Relaxed structures from a DFT study of CHCHCO adsorbed on Rh(111)

They can include metastable forms and reference structures, such as a clean host or a free molecule. Learned potentials proposed many of the starting structures, and made any amorphous part.

A slab (C3H2ORh64), relaxed in rev-vdW-DF2 with the first 32 atoms held:
70
Lattice="10.7803 0 0 -5.3901 9.336 0 0 0 22.5" pbc="T T F"
Rh 0 1.556 6
Rh 2.695 1.556 6
Rh 5.39 1.556 6
Rh 8.085 1.556 6
Rh -1.347 3.89 6
Rh 1.347 3.89 6
Rh 4.043 3.89 6
Rh 6.738 3.89 6
Rh -2.695 6.224 6
Rh 0 6.224 6
Rh 2.695 6.224 6
Rh 5.39 6.224 6
Rh -4.043 8.558 6
Rh -1.348 8.558 6
Rh 1.348 8.558 6
Rh 4.043 8.558 6
Rh 1.347 0.778 8.2
Rh 4.043 0.778 8.2
Rh 6.738 0.778 8.2
Rh 9.433 0.778 8.2
Rh 0 3.112 8.2
Rh 2.695 3.112 8.2
Rh 5.39 3.112 8.2
Rh 8.085 3.112 8.2
Rh -1.347 5.446 8.2
Rh 1.347 5.446 8.2
Rh 4.043 5.446 8.2
Rh 6.738 5.446 8.2
Rh -2.695 7.78 8.2
Rh 0 7.78 8.2
Rh 2.695 7.78 8.2
Rh 5.39 7.78 8.2
Rh 5.385 0.002 10.364
Rh 8.08 0.005 10.37
Rh 1.342 2.332 10.36
Rh 4.042 2.344 10.372
Rh 9.423 2.34 10.364
Rh 6.737 2.353 10.389
Rh -0.011 4.669 10.366
Rh 2.699 4.666 10.367
Rh 5.391 4.681 10.361
Rh 8.076 4.676 10.379
Rh -1.353 7.001 10.357
Rh 1.342 7.003 10.361
Rh 4.037 7.001 10.362
Rh 6.732 6.99 10.38
Rh -2.703 9.33 10.365
Rh 5.388 9.329 10.367
Rh 5.381 1.53 12.527
Rh 8.083 1.543 12.534
Rh -0.006 1.554 12.527
Rh 2.684 1.55 12.526
Rh -1.32 3.87 12.533
Rh 1.347 3.887 12.521
Rh 4.011 3.874 12.547
Rh 0.002 6.227 12.524
Rh 2.669 6.237 12.52
Rh -4.051 8.568 12.54
Rh -1.358 8.556 12.525
Rh 1.339 8.556 12.527
Rh 4.04 8.552 12.537
Rh -2.679 6.238 12.631
Rh 5.361 6.258 12.62
Rh 6.742 3.849 12.658
C 5.597 4.938 14.101
C -2.793 5.611 14.534
H 4.716 4.543 14.656
C 6.869 4.648 14.681
O -2.003 5.935 15.388
H 6.956 3.947 15.522

A slab (C3H2ORh64), relaxed in rev-vdW-DF2 with the first 32 atoms held:
70
Lattice="10.7803 0 0 -5.3901 9.336 0 0 0 22.5" pbc="T T F"
Rh 0 1.556 6
Rh 2.695 1.556 6
Rh 5.39 1.556 6
Rh 8.085 1.556 6
Rh -1.347 3.89 6
Rh 1.347 3.89 6
Rh 4.043 3.89 6
Rh 6.738 3.89 6
Rh -2.695 6.224 6
Rh 0 6.224 6
Rh 2.695 6.224 6
Rh 5.39 6.224 6
Rh -4.043 8.558 6
Rh -1.348 8.558 6
Rh 1.348 8.558 6
Rh 4.043 8.558 6
Rh 1.347 0.778 8.2
Rh 4.043 0.778 8.2
Rh 6.738 0.778 8.2
Rh 9.433 0.778 8.2
Rh 0 3.112 8.2
Rh 2.695 3.112 8.2
Rh 5.39 3.112 8.2
Rh 8.085 3.112 8.2
Rh -1.347 5.446 8.2
Rh 1.347 5.446 8.2
Rh 4.043 5.446 8.2
Rh 6.738 5.446 8.2
Rh -2.695 7.78 8.2
Rh 0 7.78 8.2
Rh 2.695 7.78 8.2
Rh 5.39 7.78 8.2
Rh 4.032 2.336 10.364
Rh 6.728 2.329 10.362
Rh 9.424 2.336 10.366
Rh 1.337 2.352 10.392
Rh -2.696 4.669 10.361
Rh 0 4.68 10.403
Rh 2.686 4.678 10.367
Rh 5.376 4.669 10.363
Rh -1.345 6.998 10.373
Rh 1.35 7.007 10.373
Rh 4.035 7.003 10.357
Rh 6.728 7.002 10.361
Rh -2.694 9.327 10.368
Rh 0.001 9.329 10.366
Rh 2.689 9.332 10.365
Rh 5.376 9.334 10.364
Rh -0.026 1.537 12.527
Rh 2.683 1.533 12.522
Rh 8.062 1.543 12.529
Rh 5.372 1.588 12.526
Rh -1.395 3.87 12.531
Rh 4.055 3.88 12.526
Rh 6.728 3.89 12.522
Rh -2.752 6.216 12.526
Rh 5.356 6.224 12.529
Rh 4.008 8.545 12.53
Rh -4.076 8.55 12.527
Rh 1.353 3.825 12.592
Rh -0.081 6.22 12.639
Rh 2.681 6.22 12.616
Rh -1.402 8.578 12.557
Rh 1.329 8.592 12.614
C 1.525 5.657 14.179
C 0.317 7.851 14.16
O 1.638 4.453 14.607
C 0.544 6.569 14.729
H -0.381 8.496 14.73
H -0.039 6.217 15.59

A slab (C3H2ORh64), relaxed in rev-vdW-DF2 with the first 32 atoms held:
70
Lattice="10.7803 0 0 -5.3901 9.336 0 0 0 22.5" pbc="T T F"
Rh 0 1.556 6
Rh 2.695 1.556 6
Rh 5.39 1.556 6
Rh 8.085 1.556 6
Rh -1.347 3.89 6
Rh 1.347 3.89 6
Rh 4.043 3.89 6
Rh 6.738 3.89 6
Rh -2.695 6.224 6
Rh 0 6.224 6
Rh 2.695 6.224 6
Rh 5.39 6.224 6
Rh -4.043 8.558 6
Rh -1.348 8.558 6
Rh 1.348 8.558 6
Rh 4.043 8.558 6
Rh 1.347 0.778 8.2
Rh 4.043 0.778 8.2
Rh 6.738 0.778 8.2
Rh 9.433 0.778 8.2
Rh 0 3.112 8.2
Rh 2.695 3.112 8.2
Rh 5.39 3.112 8.2
Rh 8.085 3.112 8.2
Rh -1.347 5.446 8.2
Rh 1.347 5.446 8.2
Rh 4.043 5.446 8.2
Rh 6.738 5.446 8.2
Rh -2.695 7.78 8.2
Rh 0 7.78 8.2
Rh 2.695 7.78 8.2
Rh 5.39 7.78 8.2
Rh 8.07 0 10.36
Rh 1.341 2.335 10.366
Rh 4.041 2.338 10.365
Rh 6.736 2.348 10.377
Rh 9.423 2.331 10.355
Rh -0.017 4.677 10.37
Rh 2.686 4.669 10.373
Rh 5.395 4.67 10.37
Rh 8.084 4.661 10.361
Rh -1.354 6.997 10.363
Rh 1.335 7 10.363
Rh 4.034 6.995 10.366
Rh 6.733 7.003 10.36
Rh -2.681 9.327 10.392
Rh -0.016 9.333 10.384
Rh 5.389 9.334 10.359
Rh -0.009 1.546 12.533
Rh 8.085 1.521 12.518
Rh 2.687 1.582 12.529
Rh 5.39 1.585 12.528
Rh 1.338 3.885 12.54
Rh 4.06 3.896 12.533
Rh 2.664 6.219 12.537
Rh 5.35 6.238 12.525
Rh -4.08 8.582 12.52
Rh 1.356 8.559 12.522
Rh 4.024 8.552 12.523
Rh -1.321 3.83 12.604
Rh -0.018 6.191 12.639
Rh -2.775 6.267 12.551
Rh -1.335 8.61 12.614
Rh 6.765 3.898 12.671
C -1.364 6.598 14.131
C -2.465 4.296 14.174
C -2.363 5.663 14.621
O -1.248 7.801 14.576
H 7.975 3.543 14.906
H -2.996 6.019 15.447

A slab (C3H2ORh64), relaxed in rev-vdW-DF2 with the first 32 atoms held:
70
Lattice="10.7803 0 0 -5.3901 9.336 0 0 0 22.5" pbc="T T F"
Rh 0 1.556 6
Rh 2.695 1.556 6
Rh 5.39 1.556 6
Rh 8.085 1.556 6
Rh -1.347 3.89 6
Rh 1.347 3.89 6
Rh 4.043 3.89 6
Rh 6.738 3.89 6
Rh -2.695 6.224 6
Rh 0 6.224 6
Rh 2.695 6.224 6
Rh 5.39 6.224 6
Rh -4.043 8.558 6
Rh -1.348 8.558 6
Rh 1.348 8.558 6
Rh 4.043 8.558 6
Rh 1.347 0.778 8.2
Rh 4.043 0.778 8.2
Rh 6.738 0.778 8.2
Rh 9.433 0.778 8.2
Rh 0 3.112 8.2
Rh 2.695 3.112 8.2
Rh 5.39 3.112 8.2
Rh 8.085 3.112 8.2
Rh -1.347 5.446 8.2
Rh 1.347 5.446 8.2
Rh 4.043 5.446 8.2
Rh 6.738 5.446 8.2
Rh -2.695 7.78 8.2
Rh 0 7.78 8.2
Rh 2.695 7.78 8.2
Rh 5.39 7.78 8.2
Rh 10.773 0.001 10.365
Rh -1.35 2.34 10.364
Rh 1.348 2.349 10.378
Rh 4.03 2.33 10.355
Rh 6.726 2.339 10.365
Rh 0.004 4.672 10.366
Rh 2.692 4.667 10.366
Rh 5.377 4.684 10.379
Rh 8.075 4.669 10.374
Rh -1.355 6.995 10.367
Rh 1.34 6.998 10.363
Rh 4.037 6.994 10.384
Rh 6.727 6.999 10.363
Rh -2.706 9.332 10.363
Rh -0.008 9.331 10.365
Rh 2.691 9.334 10.362
Rh 2.69 1.511 12.521
Rh 5.386 1.537 12.533
Rh -0.004 1.569 12.532
Rh 8.081 1.567 12.525
Rh -1.328 3.89 12.533
Rh 6.735 3.88 12.541
Rh -2.724 6.216 12.535
Rh -0.031 6.236 12.527
Rh -4.06 8.549 12.525
Rh -1.368 8.548 12.528
Rh 1.33 8.573 12.523
Rh 4.036 8.605 12.53
Rh 4.068 3.817 12.583
Rh 2.653 6.287 12.578
Rh 1.367 3.906 12.661
Rh 5.35 6.201 12.686
C 2.859 4.237 14.123
C 4.413 6.22 14.496
C 3.054 5.617 14.551
H 2.593 3.481 14.885
H 2.433 6.01 15.372
O 4.973 6.845 15.365

A slab (C3H2ORh64), relaxed in rev-vdW-DF2 with the first 32 atoms held:
70
Lattice="10.7803 0 0 -5.3901 9.336 0 0 0 22.5" pbc="T T F"
Rh 0 1.556 6
Rh 2.695 1.556 6
Rh 5.39 1.556 6
Rh 8.085 1.556 6
Rh -1.347 3.89 6
Rh 1.347 3.89 6
Rh 4.043 3.89 6
Rh 6.738 3.89 6
Rh -2.695 6.224 6
Rh 0 6.224 6
Rh 2.695 6.224 6
Rh 5.39 6.224 6
Rh -4.043 8.558 6
Rh -1.348 8.558 6
Rh 1.348 8.558 6
Rh 4.043 8.558 6
Rh 1.347 0.778 8.2
Rh 4.043 0.778 8.2
Rh 6.738 0.778 8.2
Rh 9.433 0.778 8.2
Rh 0 3.112 8.2
Rh 2.695 3.112 8.2
Rh 5.39 3.112 8.2
Rh 8.085 3.112 8.2
Rh -1.347 5.446 8.2
Rh 1.347 5.446 8.2
Rh 4.043 5.446 8.2
Rh 6.738 5.446 8.2
Rh -2.695 7.78 8.2
Rh 0 7.78 8.2
Rh 2.695 7.78 8.2
Rh 5.39 7.78 8.2
Rh 2.682 0.002 10.362
Rh 5.389 0.002 10.361
Rh 8.086 0.013 10.403
Rh 10.771 0.01 10.367
Rh -1.345 2.339 10.373
Rh 1.34 2.335 10.358
Rh 4.034 2.334 10.362
Rh 6.741 2.33 10.373
Rh -0.006 4.664 10.365
Rh 2.681 4.667 10.364
Rh 5.391 4.659 10.368
Rh 8.087 4.661 10.366
Rh -1.357 6.998 10.362
Rh 1.339 7.004 10.366
Rh 4.032 7.02 10.392
Rh 6.728 7.004 10.364
Rh 5.334 1.548 12.526
Rh 2.661 1.556 12.529
Rh 1.313 3.877 12.53
Rh 4.01 3.883 12.527
Rh -0.022 6.212 12.529
Rh 2.67 6.205 12.527
Rh 5.378 6.202 12.522
Rh -2.713 6.257 12.525
Rh -4.03 8.549 12.526
Rh 1.301 8.538 12.531
Rh -1.357 8.559 12.522
Rh -0.013 1.553 12.616
Rh 8.006 1.552 12.64
Rh -1.366 3.925 12.614
Rh 6.684 3.911 12.557
Rh 4.049 8.493 12.593
C 9.611 0.991 14.179
C 8.405 3.185 14.163
O 4.334 9.122 14.607
C 8.632 1.903 14.732
H 7.711 3.833 14.736
H 8.05 1.551 15.593
